Relaxed point defects in Mg2AsN3 (Cmc21)

Each is one defect in a periodic cell, named by the atoms that it adds and removes. Nearby atoms may have rearranged, and its site needn't be the most stable one. Unless it was free, the lattice is the bulk crystal's, which may come from another functional.

One interstitial H atom (As12HMg24N36, charge +1), loosely relaxed in r2SCAN:
73
Lattice="-9.9299 0 0 -4.9649 8.6171 0 0 0 -10.073" pbc="T T T"
Mg -1.668 0.939 -10.071
Mg -6.611 3.838 -10.063
Mg -11.599 6.706 -10.058
H -8.925 0.419 -8.769
N -4.972 0.758 -8.242
N -9.907 3.635 -8.218
N -4.95 6.516 -8.221
N -8.521 1.012 -8.019
N -1.518 1.083 -7.984
N -3.488 3.946 -8.016
N -6.467 3.954 -7.979
N -11.424 6.825 -7.978
N -8.455 6.819 -8.024
Mg -6.616 1.911 -7.625
Mg -3.352 1.944 -7.556
Mg -11.587 4.803 -7.591
As -4.965 4.782 -7.56
As -9.927 7.655 -7.562
Mg -6.631 7.661 -7.581
As -10.015 1.958 -7.526
Mg -8.277 4.83 -7.545
Mg -13.217 7.581 -7.428
N -9.887 2.098 -5.706
N -4.951 4.983 -5.711
N -9.921 7.843 -5.714
N -6.486 1.767 -5.513
N -3.495 1.799 -5.481
N -11.421 4.645 -5.507
N -8.443 4.676 -5.469
N -6.456 7.533 -5.502
N -13.407 7.543 -5.386
As -4.979 0.949 -5.062
Mg -1.669 0.925 -5.068
Mg -6.613 3.803 -5.084
As -9.93 3.847 -5.043
Mg -3.317 3.81 -5.031
Mg -11.562 6.658 -5.035
Mg -8.275 6.689 -5.023
As -4.989 6.694 -5.023
Mg -8.272 0.931 -4.938
N -4.974 0.761 -3.212
N -9.937 3.643 -3.198
N -4.999 6.507 -3.181
N -1.485 1.073 -3
N -6.449 3.965 -2.998
N -11.411 6.809 -2.966
N -3.475 3.96 -2.946
N -8.442 6.832 -2.942
N -8.424 1.094 -2.823
Mg -6.545 1.983 -2.556
Mg -13.25 7.623 -2.585
As -9.969 1.938 -2.525
Mg -3.314 1.93 -2.55
Mg -11.581 4.812 -2.497
Mg -8.271 4.81 -2.541
As -4.971 4.789 -2.523
As -9.938 7.661 -2.524
Mg -6.623 7.687 -2.502
N -9.977 2.125 -0.674
N -4.967 4.996 -0.672
N -9.953 7.862 -0.677
Mg -8.226 0.99 -0.509
N -6.411 1.844 -0.453
N -3.463 1.785 -0.464
N -8.441 4.653 -0.456
N -13.417 7.571 -0.453
N -11.42 4.686 -0.409
N -6.457 7.549 -0.418
As -4.949 0.962 -0.017
As -9.933 3.842 -0.008
Mg -3.324 3.805 -0.027
Mg -8.296 6.68 -0.032
As -4.964 6.715 -0.003

One interstitial H atom (As12HMg24N36, charge -1), loosely relaxed in r2SCAN:
73
Lattice="-9.9299 0 0 -4.9649 8.6171 0 0 0 -10.073" pbc="T T T"
Mg -8.306 0.877 -10.054
Mg -1.629 0.873 -10.057
As -4.967 6.963 -10.022
H -4.971 8.445 -9.267
N -4.968 0.772 -8.241
N -9.931 3.644 -8.236
N -4.964 6.501 -8.184
N -6.454 3.955 -8.013
N -3.477 3.952 -8.009
N -11.422 6.835 -8.003
N -8.439 6.835 -7.999
N -8.411 1.125 -7.93
N -1.52 1.126 -7.94
Mg -6.598 1.964 -7.569
Mg -3.332 1.96 -7.569
Mg -11.587 4.807 -7.583
Mg -8.271 4.806 -7.583
As -4.966 4.788 -7.578
Mg -13.264 7.7 -7.563
As -9.931 7.674 -7.573
Mg -6.593 7.701 -7.563
As -9.932 1.932 -7.548
N -9.932 2.131 -5.701
N -4.965 4.977 -5.716
N -9.931 7.874 -5.726
N -6.445 1.818 -5.483
N -3.484 1.813 -5.485
N -11.42 4.674 -5.498
N -8.439 4.669 -5.5
N -13.407 7.545 -5.483
N -6.452 7.549 -5.48
Mg -8.278 0.958 -5.083
Mg -1.656 0.958 -5.077
Mg -11.577 6.69 -5.082
Mg -8.287 6.689 -5.086
As -4.965 6.698 -5.051
As -4.966 0.979 -5.042
As -9.931 3.849 -5.041
Mg -6.61 3.828 -5.021
Mg -3.322 3.826 -5.025
N -4.967 0.784 -3.193
N -9.932 3.662 -3.193
N -4.966 6.524 -3.217
N -8.444 1.103 -3.003
N -1.492 1.105 -3.001
N -11.402 6.832 -3.022
N -8.464 6.828 -3.025
N -6.449 3.976 -2.944
N -3.485 3.973 -2.946
Mg -13.229 7.683 -2.597
As -9.932 7.666 -2.554
Mg -6.633 7.681 -2.602
As -9.932 1.924 -2.541
Mg -6.626 1.958 -2.516
Mg -3.306 1.958 -2.513
Mg -11.591 4.833 -2.523
Mg -8.271 4.833 -2.52
As -4.966 4.831 -2.46
N -9.932 2.101 -0.688
N -9.929 7.857 -0.697
N -4.962 5.06 -0.647
N -13.306 7.486 -0.579
N -6.557 7.482 -0.586
N -6.465 1.802 -0.435
N -3.465 1.8 -0.434
N -11.41 4.666 -0.447
N -8.45 4.662 -0.445
As -4.966 0.97 -0.023
As -9.931 3.818 -0.015
Mg -6.591 3.855 -0.031
Mg -3.339 3.853 -0.03
Mg -11.568 6.674 -0.022
Mg -8.296 6.673 -0.023

One interstitial H atom (As24HMg48N72, atomic moments summing to 0.6 μB), loosely relaxed in r2SCAN:
145
Lattice="-9.9299 5.7448 -5.0365 9.9299 5.7448 -5.0365 0 -11.4895 -5.0365" pbc="T T T"
H -0.005 0.024 -14.13
N 0.001 3.65 -13.271
N -3.472 -1.79 -13.046
N 3.474 -1.788 -13.044
N -1.5 1.111 -13.01
N 1.502 1.109 -13.01
Mg -1.641 -0.933 -12.611
Mg 1.642 -0.933 -12.609
As 0.002 1.942 -12.583
N -0.001 -3.641 -10.757
N -4.966 -0.765 -10.752
N 4.965 -0.765 -10.752
N 0 7.848 -10.751
N -0.002 2.119 -10.74
N -6.461 -3.957 -10.523
N -3.483 -3.95 -10.527
N 6.459 -3.958 -10.521
N 3.481 -3.948 -10.53
N -1.487 -1.077 -10.529
N 1.485 -1.079 -10.527
N -3.482 1.795 -10.523
N 3.481 1.798 -10.526
N -1.49 4.67 -10.527
N 1.487 4.667 -10.524
Mg -8.292 -4.825 -10.089
As -4.97 -4.788 -10.087
Mg -1.655 -4.809 -10.092
Mg 1.654 -4.809 -10.094
As 4.966 -4.788 -10.087
Mg 8.29 -4.824 -10.088
Mg -6.619 -1.938 -10.089
Mg -3.314 -1.934 -10.093
As -0.002 -1.917 -10.089
Mg 3.313 -1.934 -10.09
Mg 6.617 -1.938 -10.092
Mg -1.656 0.939 -10.088
Mg 1.654 0.939 -10.093
As -4.97 0.959 -10.086
As 4.967 0.96 -10.086
Mg -3.316 3.811 -10.09
As -0.003 3.842 -10.076
Mg 3.314 3.812 -10.087
Mg -1.652 6.685 -10.088
Mg 1.651 6.685 -10.091
As -0.001 9.579 -10.091
N -4.961 -4.981 -8.236
N 4.962 -4.981 -8.236
N 0.001 -2.11 -8.238
N -4.966 0.766 -8.236
N 4.967 0.766 -8.236
N 0 3.64 -8.229
N -4.966 6.508 -8.235
N 4.967 6.508 -8.235
N 0.001 9.363 -8.236
N -3.48 -7.542 -8.007
N 3.482 -7.541 -8.005
N -1.487 -4.668 -8.011
N 1.489 -4.67 -8.013
N -6.452 -1.788 -8.008
N -3.477 -1.794 -8.01
N 3.477 -1.792 -8.009
N 6.452 -1.79 -8.01
N -8.443 1.082 -8.011
N -1.487 1.081 -8.007
N 1.487 1.079 -8.011
N 8.444 1.084 -8.009
N -3.476 3.948 -8.009
N 6.449 3.948 -8.019
N -6.447 3.95 -8.016
N 3.477 3.95 -8.007
N -1.491 6.815 -8.004
N 1.492 6.813 -8.007
As -4.965 -6.703 -7.566
Mg -1.652 -6.683 -7.576
Mg 1.653 -6.684 -7.572
As 4.968 -6.703 -7.565
Mg -6.595 -3.799 -7.569
Mg -3.31 -3.81 -7.574
As 0.002 -3.835 -7.574
Mg 3.312 -3.809 -7.577
Mg 6.596 -3.799 -7.566
As -4.962 -0.956 -7.569
As 4.965 -0.956 -7.569
Mg -8.276 -0.928 -7.569
Mg -1.649 -0.937 -7.576
Mg 1.65 -0.936 -7.574
Mg 8.276 -0.928 -7.573
Mg -6.617 1.937 -7.574
Mg -3.315 1.935 -7.571
As 0.001 1.915 -7.567
Mg 3.315 1.935 -7.576
Mg 6.618 1.937 -7.57
As -4.963 4.784 -7.57
Mg -1.654 4.804 -7.571
Mg 1.655 4.803 -7.568
As 4.966 4.784 -7.57
As 0.002 7.644 -7.571
Mg -3.313 7.681 -7.572
Mg 3.314 7.681 -7.576
N -0.001 -9.371 -5.721
N -0.001 -3.637 -5.725
N -4.963 -0.766 -5.718
N 4.962 -0.766 -5.719
N -0.001 2.109 -5.717
N -4.963 4.978 -5.719
N 4.962 4.978 -5.719
N -1.49 -6.819 -5.493
N 1.489 -6.82 -5.49
N -3.476 -3.953 -5.493
N 3.475 -3.951 -5.496
N -1.488 -1.077 -5.494
N 1.486 -1.08 -5.492
N -6.45 1.789 -5.492
N -3.476 1.791 -5.49
N 3.475 1.793 -5.493
N 6.448 1.788 -5.489
N -8.422 4.632 -5.522
N 8.422 4.633 -5.525
N -1.49 4.666 -5.49
N 1.489 4.664 -5.488
As -0.001 -7.651 -5.054
Mg -1.649 -4.806 -5.053
Mg 1.649 -4.805 -5.056
Mg -3.315 -1.938 -5.061
As -0.002 -1.916 -5.055
Mg 3.313 -1.937 -5.058
Mg -1.65 0.938 -5.054
Mg 1.649 0.937 -5.058
Mg -6.606 3.8 -5.055
Mg -3.314 3.807 -5.054
As -0.002 3.833 -5.051
Mg 3.313 3.807 -5.051
Mg 6.606 3.8 -5.057
As -4.964 0.956 -5.049
As 4.96 0.956 -5.049
N 0.001 -2.108 -3.208
N 0.001 3.637 -3.202
N -1.485 1.078 -2.972
N 1.486 1.076 -2.976
Mg -1.653 -0.942 -2.557
Mg 1.655 -0.942 -2.554
As 0.001 -3.825 -2.527
Mg -3.31 1.932 -2.531
As 0.002 1.915 -2.533
Mg 3.311 1.932 -2.534

One interstitial Cl atom (As12ClMg24N36, charge -1), loosely relaxed in r2SCAN:
73
Lattice="-9.9299 0 0 -4.9649 8.6171 0 0 0 -10.073" pbc="T T T"
As -9.881 3.826 -10.07
Mg -8.367 0.924 -10.012
Cl -1.974 2.06 -9.197
N -4.89 0.798 -8.283
N -9.818 3.615 -8.189
N -5.019 6.536 -8.249
N -8.445 1.041 -7.957
N -6.46 3.981 -8.017
N -11.398 6.832 -8.02
N -8.406 6.857 -8.005
N -3.505 3.963 -7.927
Mg -6.604 1.946 -7.694
Mg -11.534 4.774 -7.632
Mg -8.252 4.841 -7.567
As -4.988 4.808 -7.56
Mg -13.255 7.654 -7.588
As -9.911 7.687 -7.614
As -9.863 1.888 -7.352
Mg -6.603 7.636 -7.391
Mg -3.261 1.88 -7.339
N -1.356 0.924 -7.061
N -9.937 7.873 -5.763
N -4.979 4.987 -5.706
N -6.433 1.833 -5.607
N -9.658 2.227 -5.546
N -11.351 4.663 -5.537
N -8.372 4.779 -5.484
N -13.398 7.51 -5.515
N -3.495 1.814 -5.246
N -6.466 7.463 -5.202
Mg -8.171 0.908 -5.067
As -5.032 0.953 -5.062
Mg -1.52 0.963 -5.07
Mg -3.282 3.886 -5.122
Mg -11.574 6.66 -5.08
Mg -6.614 3.815 -5.042
As -9.83 3.924 -5.027
Mg -8.329 6.725 -5.031
As -4.923 6.668 -4.99
N -5.134 0.712 -3.256
N -9.863 3.719 -3.19
N -4.856 6.482 -3.157
N -8.37 1.066 -3.022
N -1.426 1.122 -2.953
Mg -3.419 1.962 -2.96
N -3.42 4.01 -3.046
N -11.444 6.782 -2.991
N -8.488 6.852 -2.974
N -6.417 3.956 -2.942
Mg -6.58 7.587 -2.829
As -9.807 1.98 -2.598
Mg -11.549 4.798 -2.497
As -4.902 4.77 -2.512
Mg -8.235 4.86 -2.485
As -9.986 7.649 -2.537
Mg -13.212 7.693 -2.494
Mg -6.609 1.954 -2.422
N -3.806 1.827 -0.973
Mg -1.811 0.881 -0.923
N -9.765 2.161 -0.8
N -4.923 4.966 -0.662
N -9.987 7.837 -0.691
N -6.458 7.499 -0.635
N -11.376 4.689 -0.426
N -8.418 4.724 -0.422
N -13.418 7.541 -0.422
N -6.578 1.788 -0.329
As -5.028 0.976 -0.105
Mg -3.305 3.718 -0.048
Mg -6.617 3.832 -0.008
Mg -11.597 6.672 -0.006
Mg -8.27 6.731 -0.022
As -4.997 6.713 -0.045

One interstitial Cl atom (As12ClMg24N36, charge +1), loosely relaxed in r2SCAN:
73
Lattice="-9.9299 0 0 -4.9649 8.6171 0 0 0 -10.073" pbc="T T T"
Cl -2.212 1.386 -8.872
N -5.035 0.8 -8.266
N -5.014 6.563 -8.263
N -9.945 3.613 -8.223
N -8.41 1.08 -8.034
N -6.471 3.994 -8.013
N -3.522 3.99 -8.004
N -11.397 6.815 -8.004
N -8.419 6.897 -8.004
Mg -6.642 1.976 -7.623
Mg -11.591 4.799 -7.586
As -4.998 4.85 -7.584
Mg -8.292 4.868 -7.615
Mg -13.234 7.677 -7.62
As -9.936 7.695 -7.586
N -1.345 1.038 -7.379
As -9.743 1.996 -7.422
Mg -6.604 7.61 -7.409
Mg -3.676 2.1 -7.29
N -4.963 5.014 -5.734
N -9.936 7.888 -5.732
N -9.75 2.173 -5.608
N -6.434 1.845 -5.547
N -11.392 4.657 -5.507
N -8.416 4.738 -5.531
N -13.39 7.552 -5.541
N -3.506 1.845 -5.287
N -6.448 7.539 -5.312
Mg -1.605 1.003 -5.124
Mg -6.617 3.856 -5.062
Mg -11.576 6.679 -5.073
Mg -8.32 6.711 -5.055
Mg -8.188 0.916 -5.027
As -5.02 0.96 -5.011
As -9.873 3.912 -5.032
Mg -3.302 3.905 -5.015
As -4.913 6.708 -5.029
N -5.059 0.755 -3.192
N -9.879 3.702 -3.195
N -4.862 6.506 -3.201
N -8.382 1.084 -2.985
N -1.438 1.114 -2.967
N -6.44 4.001 -2.973
N -3.45 3.991 -2.971
N -11.434 6.806 -2.982
N -8.484 6.846 -2.992
Mg -3.373 1.969 -2.8
Mg -6.589 7.591 -2.826
As -9.836 1.975 -2.599
Mg -6.61 1.996 -2.501
Mg -11.567 4.813 -2.5
As -4.933 4.802 -2.518
Mg -8.251 4.865 -2.483
Mg -13.212 7.693 -2.494
As -9.968 7.656 -2.529
Mg -1.639 0.859 -0.898
N -9.87 2.127 -0.752
N -3.548 1.791 -0.671
N -4.933 4.983 -0.673
N -6.443 7.48 -0.658
N -9.961 7.852 -0.68
N -6.478 1.837 -0.44
N -11.419 4.644 -0.42
N -8.448 4.699 -0.406
N -13.396 7.552 -0.421
As -5.006 0.968 -0.062
As -4.98 6.723 -0.06
Mg -8.287 0.951 -0.034
As -9.923 3.817 -0.02
Mg -3.316 3.775 -0.03
Mg -6.609 3.851 -0.018
Mg -11.582 6.664 0
Mg -8.258 6.738 -0.027

One interstitial Cl atom (As12ClMg24N36, atomic moments summing to 0.8 μB), relaxed in r2SCAN:
73
Lattice="-9.9299 0 0 -4.9649 8.6171 0 0 0 -10.073" pbc="T T T"
Mg -6.694 3.858 -10.036
Cl -7.764 6.181 -8.949
N -9.882 3.632 -8.281
N -4.971 6.517 -8.258
N -4.993 0.739 -8.226
N -1.514 1.039 -7.994
N -8.464 1.062 -8.039
N -3.492 3.938 -8.037
N -11.411 6.802 -8.011
N -6.458 3.893 -7.884
As -9.943 1.898 -7.611
Mg -6.647 1.907 -7.578
Mg -3.354 1.922 -7.595
Mg -11.583 4.776 -7.648
As -4.966 4.78 -7.578
Mg -13.259 7.663 -7.645
As -10.086 7.738 -7.387
Mg -6.586 7.682 -7.385
Mg -8.325 4.708 -7.304
N -8.533 6.987 -7.046
N -9.962 2.093 -5.76
N -4.934 4.994 -5.732
N -11.451 4.652 -5.558
N -13.418 7.558 -5.561
N -10.189 7.936 -5.559
N -6.541 1.838 -5.495
N -3.557 1.784 -5.51
N -6.425 7.549 -5.278
N -8.472 4.609 -5.245
Mg -1.706 0.983 -5.093
Mg -6.568 3.818 -5.1
Mg -8.322 0.935 -5.045
As -5.072 1.036 -5.005
As -10.023 3.776 -5.031
Mg -3.328 3.787 -5.038
Mg -11.693 6.633 -5.021
Mg -8.363 6.719 -5.038
As -4.908 6.687 -5.031
N -5.05 0.832 -3.165
N -10.092 3.589 -3.218
N -4.85 6.467 -3.209
N -8.502 1.087 -2.953
N -1.567 1.108 -3.044
N -6.408 3.958 -3.049
N -11.487 6.813 -2.971
N -8.508 6.857 -2.97
N -3.466 3.916 -2.944
Mg -8.328 4.673 -2.906
Mg -6.521 7.706 -2.86
As -10.038 7.715 -2.583
As -10.021 1.891 -2.529
Mg -3.348 1.919 -2.495
Mg -6.693 2.001 -2.479
Mg -11.617 4.809 -2.475
As -4.951 4.765 -2.527
Mg -13.263 7.702 -2.462
N -8.476 4.456 -0.853
Mg -8.21 6.64 -0.95
N -6.317 7.601 -0.786
N -10.031 2.052 -0.683
N -4.985 4.969 -0.677
N -9.96 7.855 -0.736
N -6.478 1.816 -0.409
N -3.503 1.763 -0.414
N -11.425 4.665 -0.408
N -13.358 7.523 -0.396
As -9.916 3.802 -0.106
As -4.968 6.723 -0.072
Mg -8.32 0.942 -0.04
As -5.003 0.937 -0.015
Mg -1.696 0.856 -0.024
Mg -3.336 3.795 -0.026
Mg -11.54 6.673 0.001

One interstitial Na atom (As12Mg24N36Na, charge +1), loosely relaxed in r2SCAN:
73
Lattice="-9.9299 0 0 -4.9649 8.6171 0 0 0 -10.073" pbc="T T T"
Mg -6.599 3.798 -10.041
Na -1.93 2.866 -9.143
N -4.935 0.762 -8.237
N -9.922 3.641 -8.245
N -4.953 6.491 -8.242
N -3.465 3.926 -8.061
N -8.418 1.064 -8.023
N -1.481 1.057 -8.01
N -6.444 3.941 -7.968
N -11.406 6.841 -8.013
N -8.434 6.809 -8.011
As -9.892 1.881 -7.556
Mg -6.597 1.912 -7.586
As -4.936 4.767 -7.575
Mg -13.232 7.676 -7.576
As -9.913 7.657 -7.571
Mg -6.604 7.659 -7.566
Mg -8.27 4.805 -7.55
Mg -11.585 4.885 -7.481
Mg -3.384 1.879 -7.404
N -9.917 2.092 -5.713
N -4.912 4.97 -5.723
N -9.905 7.851 -5.719
N -6.435 1.776 -5.509
N -8.439 4.659 -5.486
N -13.387 7.54 -5.498
N -6.437 7.524 -5.488
N -3.457 1.795 -5.366
N -11.416 4.666 -5.429
Mg -6.6 3.797 -5.12
Mg -8.272 6.676 -5.066
As -4.941 6.698 -5.069
Mg -8.254 0.931 -5.039
As -4.972 0.941 -5.019
Mg -1.618 0.911 -5.014
As -9.915 3.817 -5.043
Mg -3.304 3.816 -4.959
Mg -11.563 6.701 -5.032
N -4.983 0.751 -3.184
N -9.911 3.619 -3.2
N -4.943 6.504 -3.225
N -8.416 1.073 -2.954
N -6.445 3.937 -3.048
N -11.41 6.83 -2.959
N -8.443 6.82 -2.99
N -1.455 1.043 -2.922
N -3.469 3.955 -2.84
Mg -3.303 1.889 -2.599
Mg -11.526 4.822 -2.576
Mg -8.247 4.806 -2.592
As -5.006 4.802 -2.564
Mg -6.604 7.629 -2.576
As -9.901 1.907 -2.525
Mg -6.6 1.944 -2.523
Mg -13.233 7.672 -2.533
As -9.92 7.652 -2.521
N -9.911 2.115 -0.67
N -5.063 5.002 -0.721
N -9.901 7.853 -0.673
N -3.428 1.789 -0.492
N -11.37 4.656 -0.484
N -8.364 4.678 -0.498
N -13.405 7.512 -0.457
N -6.454 7.471 -0.492
N -6.412 1.804 -0.439
Mg -3.429 3.9 -0.424
Mg -1.619 0.786 -0.184
As -9.832 3.871 -0.061
Mg -8.246 0.921 -0.03
As -4.921 0.964 -0.017
Mg -11.564 6.678 -0.02
Mg -8.267 6.675 -0.018
As -4.966 6.688 -0.015

One interstitial Na atom (As12Mg24N36Na, charge -1), loosely relaxed in r2SCAN:
73
Lattice="-9.9299 0 0 -4.9649 8.6171 0 0 0 -10.073" pbc="T T T"
Na -11.598 3.07 -9.046
N -4.955 0.763 -8.245
N -4.978 6.494 -8.245
N -3.488 3.947 -8.08
N -8.484 1.114 -8.021
N -1.506 1.065 -8.034
N -6.506 3.966 -8.011
N -11.446 6.846 -8.028
N -8.48 6.773 -8.036
Mg -6.643 1.924 -7.638
As -4.977 4.764 -7.605
Mg -13.264 7.716 -7.621
As -9.948 7.651 -7.595
Mg -6.646 7.66 -7.622
Mg -3.364 1.901 -7.489
Mg -8.393 4.745 -7.51
As -9.958 1.839 -7.352
N -10.129 3.649 -7.276
Mg -11.726 4.95 -7.288
N -4.941 4.951 -5.748
N -9.931 7.857 -5.741
N -6.457 1.76 -5.557
N -9.939 1.846 -5.516
N -13.402 7.508 -5.541
N -6.459 7.488 -5.544
N -3.47 1.792 -5.43
N -8.433 4.662 -5.356
As -9.992 3.741 -5.249
N -11.519 4.735 -5.225
As -4.982 0.959 -5.051
Mg -6.614 3.776 -5.148
Mg -8.3 6.681 -5.121
As -4.961 6.684 -5.096
Mg -8.237 0.872 -4.97
Mg -11.584 6.739 -4.981
Mg -1.686 0.836 -4.942
Mg -3.352 3.796 -4.923
N -9.945 3.55 -3.316
N -4.995 0.803 -3.203
N -4.953 6.501 -3.239
N -6.403 3.906 -3.104
N -8.455 6.903 -3.076
N -8.405 1.033 -2.925
N -1.491 0.997 -2.893
Mg -8.29 4.791 -2.914
N -11.427 6.895 -2.944
N -3.478 3.936 -2.826
Mg -11.483 4.812 -2.711
As -9.917 1.911 -2.562
Mg -3.296 1.89 -2.551
As -5.005 4.786 -2.572
Mg -6.631 1.953 -2.503
Mg -6.621 7.616 -2.536
Mg -13.252 7.672 -2.48
As -9.921 7.694 -2.544
N -8.26 4.783 -0.881
N -9.903 2.135 -0.753
N -5.027 5.014 -0.726
N -9.887 7.89 -0.689
N -11.321 4.706 -0.619
N -3.424 1.828 -0.452
Mg -3.329 3.934 -0.456
N -6.452 7.516 -0.459
N -6.425 1.83 -0.418
N -13.407 7.536 -0.412
Mg -1.585 0.871 -0.179
As -9.653 3.993 -0.118
Mg -11.553 6.651 -0.057
Mg -8.264 6.654 -0.082
Mg -8.311 0.986 -0.039
As -4.922 0.995 -0.018
Mg -6.645 3.862 -0.048
As -4.971 6.7 -0.013

One interstitial Na atom (As12Mg24N36Na, atomic moments summing to 0.7 μB), loosely relaxed in r2SCAN:
73
Lattice="-9.9299 0 0 -4.9649 8.6171 0 0 0 -10.073" pbc="T T T"
Na -1.817 2.969 -9.13
N -4.961 0.762 -8.245
N -4.977 6.492 -8.247
N -3.477 3.94 -8.06
N -8.465 1.087 -8.002
N -1.504 1.066 -8.001
N -6.482 3.957 -7.984
N -11.432 6.832 -8.009
N -8.461 6.793 -8.019
N -10.025 3.662 -7.82
Mg -6.634 1.92 -7.608
As -4.96 4.766 -7.59
Mg -13.259 7.693 -7.601
As -9.939 7.654 -7.585
Mg -6.629 7.665 -7.587
As -9.933 1.911 -7.459
Mg -3.383 1.891 -7.459
Mg -8.329 4.783 -7.488
Mg -11.63 4.891 -7.371
N -4.935 4.962 -5.733
N -9.925 7.858 -5.733
N -9.938 2.018 -5.605
N -6.457 1.77 -5.531
N -13.405 7.522 -5.523
N -6.454 7.509 -5.513
N -3.479 1.796 -5.41
N -8.445 4.663 -5.394
N -11.453 4.682 -5.311
Mg -6.607 3.785 -5.128
Mg -8.294 6.694 -5.086
As -4.958 6.691 -5.082
Mg -8.263 0.905 -5.026
Mg -1.66 0.888 -5.01
As -4.987 0.953 -5.038
As -9.94 3.781 -5.037
Mg -3.338 3.801 -4.951
Mg -11.58 6.724 -5.023
N -4.996 0.78 -3.195
N -9.92 3.586 -3.208
N -4.956 6.505 -3.232
N -6.431 3.922 -3.075
N -8.417 1.047 -2.964
N -11.426 6.868 -2.972
N -8.456 6.869 -3.031
N -1.487 1.027 -2.948
N -3.484 3.944 -2.844
Mg -11.523 4.829 -2.661
Mg -8.256 4.818 -2.748
Mg -3.305 1.886 -2.576
As -5.013 4.798 -2.571
Mg -6.618 7.639 -2.56
As -9.918 1.879 -2.538
Mg -6.628 1.946 -2.517
Mg -13.246 7.674 -2.507
As -9.933 7.676 -2.536
N -9.924 2.102 -0.724
N -8.297 4.758 -0.707
N -5.051 5.012 -0.728
N -9.909 7.874 -0.684
N -11.368 4.699 -0.59
N -3.431 1.808 -0.469
Mg -3.388 3.92 -0.467
N -6.456 7.501 -0.481
N -6.432 1.82 -0.432
N -13.411 7.531 -0.431
Mg -1.607 0.823 -0.138
As -9.76 3.954 -0.136
Mg -8.294 0.96 -0.015
As -4.934 0.982 -0.02
Mg -6.625 3.834 -0.003
Mg -11.571 6.665 -0.03
Mg -8.269 6.681 -0.046
As -4.974 6.698 -0.016

One interstitial Li atom (As12LiMg24N36, charge -1), loosely relaxed in r2SCAN:
73
Lattice="-9.9299 0 0 -4.9649 8.6171 0 0 0 -10.073" pbc="T T T"
Mg -6.64 3.833 -10.067
Mg -3.296 3.835 -10.063
Mg -11.582 6.713 -10.067
Mg -8.272 6.715 -10.071
Li -9.944 0.101 -9.056
N -9.931 3.693 -8.371
N -4.967 0.77 -8.252
N -4.967 6.523 -8.255
N -8.472 1.02 -8.247
N -1.466 1.031 -8.249
N -6.462 3.958 -7.992
N -3.475 3.957 -7.986
N -11.41 6.82 -7.994
N -8.453 6.817 -7.995
Mg -6.691 1.898 -7.647
Mg -3.243 1.9 -7.645
As -9.932 1.983 -7.558
Mg -11.526 4.779 -7.597
Mg -8.334 4.779 -7.591
As -4.969 4.79 -7.565
As -9.93 7.665 -7.573
Mg -13.182 7.704 -7.54
Mg -6.682 7.707 -7.539
N -4.969 4.988 -5.721
N -9.928 7.847 -5.727
N -6.469 1.77 -5.534
N -3.461 1.769 -5.535
N -11.391 4.625 -5.514
N -8.469 4.625 -5.505
N -13.399 7.536 -5.477
N -6.461 7.542 -5.473
As -4.965 0.959 -5.09
Mg -6.643 3.794 -5.115
Mg -3.292 3.797 -5.123
Mg -11.569 6.642 -5.075
Mg -8.291 6.644 -5.071
As -4.967 6.707 -5.054
Mg -8.244 0.91 -4.9
Mg -1.688 0.914 -4.897
As -9.931 3.812 -4.894
N -9.927 2.009 -4.734
N -4.967 0.79 -3.237
N -4.968 6.509 -3.204
N -9.936 3.865 -3.04
N -6.459 3.968 -3.034
N -3.475 3.972 -3.04
N -11.417 6.862 -3.005
N -8.438 6.863 -2.999
N -8.366 1.045 -2.751
N -1.571 1.055 -2.747
As -9.93 1.985 -2.744
As -4.967 4.77 -2.584
As -9.929 7.684 -2.554
Mg -6.576 1.973 -2.545
Mg -3.358 1.979 -2.546
Mg -11.614 4.871 -2.495
Mg -8.25 4.87 -2.5
Mg -13.242 7.658 -2.527
Mg -6.612 7.666 -2.525
N -9.924 2.188 -0.789
N -4.967 4.925 -0.718
N -9.928 7.888 -0.697
N -6.407 1.867 -0.476
N -3.527 1.869 -0.478
N -11.45 4.733 -0.455
N -8.411 4.734 -0.461
N -13.43 7.519 -0.454
Mg -8.237 1.034 -0.356
Mg -1.695 1.046 -0.362
N -6.418 7.534 -0.447
As -9.929 3.865 -0.096
As -4.962 6.622 -0.064
As -4.966 0.997 -0.023
